Relaxed point defects in NiSi (P213)

Each is one defect in a periodic cell, named by the atoms that it adds and removes. Nearby atoms may have rearranged, and its site needn't be the most stable one. Unless it was free, the lattice is the bulk crystal's, which may come from another functional.

One interstitial He atom (HeNi8Si8), relaxed in r2SCAN with the lattice free:
17
Lattice="-4.6547 -4.6547 0 0 4.6547 -4.6547 -0.2253 -4.4294 -4.4294" pbc="T T T"
Ni -4.313 -3.821 -8.766
Ni -0.834 -1.784 -7.324
Si -2.928 -2.882 -7.144
Si -0.465 0.465 -6.517
Ni -2.643 -0.341 -6.161
Ni -2.871 -4.996 -6.148
Si -4.492 -6.381 -5.209
Si -4.289 -1.745 -5.238
Ni -1.897 1.897 -5.085
Ni -1.984 -2.671 -4.998
Ni -4.313 -3.834 -4.339
Si -1.773 -4.817 -4.054
Si -1.744 -0.366 -4.072
He -3.634 -5.676 -3.348
Si -2.91 -2.911 -2.693
Ni -0.821 -2.012 -2.669
Si -0.369 0.369 -1.958
